Hexagonal La2PtBi2 from first principles

This crystal was built from La2PtAs2 (P63/mmc; itself a constructed crystal) by replacing As by Bi.

We optimised the atoms and lattice with plane-wave r2SCAN in VASP, keeping the symmetry. For comparison we relaxed it with PBEsol (VASP) and the machine-learned potential SevenNet-l3i5.

Computing times, on virtual CPUs of a shared Intel Xeon server
Method | k-points | One run
r2SCAN (VASP) | 7×7×2 | 3.8 min on 6 CPUs
PBEsol (VASP) | 7×7×2 | 4.6 min on 2 CPUs
MS0 (VASP) | 7×7×2 | 7.2 min on 2 CPUs
LAK (VASP) | 7×7×2 | 32 min on 2 CPUs
HSE06 (VASP) | 6×6×2 | 11 min on 16 CPUs
SevenNet-l3i5 | n/a | under 1 s on 1 CPU
One run is the wall time to compute the 10-atom cell from scratch, at fixed geometry with those k-points, plus any analysis of its bands, orbitals and charges, which differs between methods. HSE06 (VASP) takes its exact exchange from every second k-point along each axis.

A machine-learned potential finds that this structure, once disturbed, distorts and gains at least 22 meV per atom.

The crystal is hexagonal (P63/mmc). Its primitive cell in extended XYZ format, in Å:
10
Lattice="-2.3616 4.0904 0 -2.3616 -4.0904 0 0 0 15.9722" pbc="T T T"
Bi 0 0 0
Bi 0 0 7.986
Bi -2.362 -1.363 3.993
Bi -2.362 1.363 11.979
La -2.362 -1.363 9.922
La -2.362 1.363 6.05
La -2.362 1.363 1.936
La -2.362 -1.363 14.036
Pt 0 0 3.993
Pt 0 0 11.979

At 0 K, SevenNet-l3i5 finds it unstable, with imaginary vibration at the zone centre (down to 46i cm⁻¹).

Property | Method and value
Formation energy (eV/atom) | r2SCAN gives −1.168, PBEsol gives −0.971, SevenNet-l3i5 gives −0.969
Volume per atom (Å³) | r2SCAN gives 30.86, PBEsol gives 29.63, SevenNet-l3i5 gives 31.26
Bulk modulus (GPa) | SevenNet-l3i5 gives 66

It has no band gap in r2SCAN. It has none in HSE06 either. r2SCAN in the program GPAW has no result, as it didn't converge within the allowed steps. PBEsol in the program GPAW has no result, as it didn't converge within the allowed steps.